Relaxed structures: V11Ru

In V11Ru, one V atom in 22 (site 1 of 5) was replaced by Ti, Mn or W. All runs used one cell of 24 atoms, in which the atoms and the lattice relaxed.

V11Ru (C2/m), relaxed in PBEsol:
{"group": "C2/m", "cell": {"a": 7.254, "b": 12.481, "c": 4.193, "beta": 125.26}, "sites": [["Ru", "2d", 0, 0.5, 0.5], ["V", "2a", 0, 0, 0], ["V", "4g", 0, 0.3304, 0], ["V", "4h", 0, 0.1654, 0.5], ["V", "4i", 0.2489, 0, 0.7489], ["V", "8j", 0.2496, 0.1666, 0.2496]]}

Ti substituting for V (site 1 of 5) in V11Ru (C2/m), 1 in 22, relaxed in PBEsol:
{"group": "C2/m", "cell": {"a": 7.292, "b": 12.478, "c": 7.29, "beta": 109.35}, "sites": [["Ru", "4i", 0.2496, 0, 0.7495], ["Ti", "2a", 0, 0, 0], ["V", "2d", 0, 0.5, 0.5], ["V", "4g", 0, 0.3307, 0], ["V", "4h", 0, 0.1701, 0.5], ["V", "4i", 0.1191, 0.5, 0.8727], ["V", "4i", 0.1275, 0, 0.38], ["V", "8j", 0.1243, 0.333, 0.3764], ["V", "8j", 0.1277, 0.1698, 0.8722], ["V", "8j", 0.249, 0.1645, 0.2495]]}

Ti substituting for V (site 1 of 5) in V11Ru (C2/m), 1 in 22, relaxed in r2SCAN:
{"group": "C2/m", "cell": {"a": 7.351, "b": 12.585, "c": 7.345, "beta": 109.57}, "sites": [["Ru", "4i", 0.2494, 0, 0.7496], ["Ti", "2a", 0, 0, 0], ["V", "2d", 0, 0.5, 0.5], ["V", "4g", 0, 0.33, 0], ["V", "4h", 0, 0.1709, 0.5], ["V", "4i", 0.1182, 0.5, 0.873], ["V", "4i", 0.1272, 0, 0.3809], ["V", "8j", 0.1245, 0.3331, 0.3762], ["V", "8j", 0.1282, 0.1699, 0.8717], ["V", "8j", 0.2486, 0.1638, 0.2493]]}

Ti substituting for V (site 1 of 5) in V11Ru (C2/m), 1 in 22, relaxed in HSE06:
{"group": "C2/m", "cell": {"a": 7.34, "b": 12.385, "c": 7.359, "beta": 109.67}, "sites": [["Ru", "4i", 0.2489, 0, 0.7492], ["Ti", "2a", 0, 0, 0], ["V", "2d", 0, 0.5, 0.5], ["V", "4g", 0, 0.3301, 0], ["V", "4h", 0, 0.1722, 0.5], ["V", "4i", 0.1179, 0.5, 0.8751], ["V", "4i", 0.1256, 0, 0.3809], ["V", "8j", 0.1243, 0.333, 0.3774], ["V", "8j", 0.1291, 0.1717, 0.8704], ["V", "8j", 0.247, 0.1609, 0.2479]]}

Mn substituting for V (site 1 of 5) in V11Ru (C2/m), 1 in 22, relaxed in PBEsol:
{"group": "C2/m", "cell": {"a": 7.224, "b": 12.489, "c": 7.21, "beta": 109.42}, "sites": [["Mn", "2a", 0, 0, 0], ["Ru", "4i", 0.2499, 0, 0.7507], ["V", "2d", 0, 0.5, 0.5], ["V", "4g", 0, 0.3307, 0], ["V", "4h", 0, 0.168, 0.5], ["V", "4i", 0.1239, 0, 0.3691], ["V", "4i", 0.1308, 0.5, 0.8763], ["V", "8j", 0.1232, 0.1647, 0.8776], ["V", "8j", 0.125, 0.3337, 0.374], ["V", "8j", 0.2486, 0.3339, 0.7485]]}

Mn substituting for V (site 1 of 5) in V11Ru (C2/m), 1 in 22, relaxed in r2SCAN:
{"group": "C2/m", "cell": {"a": 7.279, "b": 12.586, "c": 7.256, "beta": 109.53}, "sites": [["Mn", "2a", 0, 0, 0], ["Ru", "4i", 0.25, 0, 0.7506], ["V", "2d", 0, 0.5, 0.5], ["V", "4g", 0, 0.3298, 0], ["V", "4h", 0, 0.1687, 0.5], ["V", "4i", 0.1235, 0, 0.3685], ["V", "4i", 0.1311, 0.5, 0.8768], ["V", "8j", 0.1232, 0.1643, 0.8777], ["V", "8j", 0.1252, 0.3338, 0.3738], ["V", "8j", 0.2478, 0.3337, 0.7477]]}

Mn substituting for V (site 1 of 5) in V11Ru (C2/m), 1 in 22, relaxed in HSE06:
{"group": "C2/m", "cell": {"a": 7.334, "b": 12.077, "c": 7.333, "beta": 108.2}, "sites": [["Mn", "2a", 0, 0, 0], ["Ru", "4i", 0.2496, 0, 0.7514], ["V", "2d", 0, 0.5, 0.5], ["V", "4g", 0, 0.3304, 0], ["V", "4h", 0, 0.1677, 0.5], ["V", "4i", 0.1212, 0, 0.3696], ["V", "4i", 0.1314, 0.5, 0.8785], ["V", "8j", 0.1226, 0.1646, 0.8806], ["V", "8j", 0.1251, 0.3336, 0.3717], ["V", "8j", 0.248, 0.3341, 0.7449]]}

W substituting for V (site 1 of 5) in V11Ru (C2/m), 1 in 22, relaxed in PBEsol:
{"group": "C2/m", "cell": {"a": 7.283, "b": 12.529, "c": 7.272, "beta": 109.39}, "sites": [["Ru", "4i", 0.2491, 0.5, 0.2512], ["V", "2d", 0, 0.5, 0.5], ["V", "4g", 0, 0.3307, 0], ["V", "4h", 0, 0.1694, 0.5], ["V", "4i", 0.1224, 0.5, 0.8731], ["V", "4i", 0.1273, 0, 0.3774], ["V", "8j", 0.1248, 0.3332, 0.3754], ["V", "8j", 0.1255, 0.1681, 0.8741], ["V", "8j", 0.2479, 0.3332, 0.7475], ["W", "2a", 0, 0, 0]]}

W substituting for V (site 1 of 5) in V11Ru (C2/m), 1 in 22, relaxed in r2SCAN:
{"group": "C2/m", "cell": {"a": 7.334, "b": 12.634, "c": 7.32, "beta": 109.56}, "sites": [["Ru", "4i", 0.249, 0.5, 0.2514], ["V", "2d", 0, 0.5, 0.5], ["V", "4g", 0, 0.3298, 0], ["V", "4h", 0, 0.1703, 0.5], ["V", "4i", 0.1221, 0.5, 0.8732], ["V", "4i", 0.1271, 0, 0.3779], ["V", "8j", 0.125, 0.3333, 0.3753], ["V", "8j", 0.1255, 0.1678, 0.874], ["V", "8j", 0.2475, 0.3332, 0.7473], ["W", "2a", 0, 0, 0]]}

W substituting for V (site 1 of 5) in V11Ru (C2/m), 1 in 22, relaxed in HSE06:
{"group": "C2/m", "cell": {"a": 7.296, "b": 12.565, "c": 7.287, "beta": 109.69}, "sites": [["Ru", "4i", 0.2492, 0.5, 0.2519], ["V", "2d", 0, 0.5, 0.5], ["V", "4g", 0, 0.3287, 0], ["V", "4h", 0, 0.1715, 0.5], ["V", "4i", 0.12, 0.5, 0.8718], ["V", "4i", 0.1292, 0, 0.3797], ["V", "8j", 0.1249, 0.3324, 0.3763], ["V", "8j", 0.1256, 0.1684, 0.8734], ["V", "8j", 0.2459, 0.3336, 0.7458], ["W", "2a", 0, 0, 0]]}
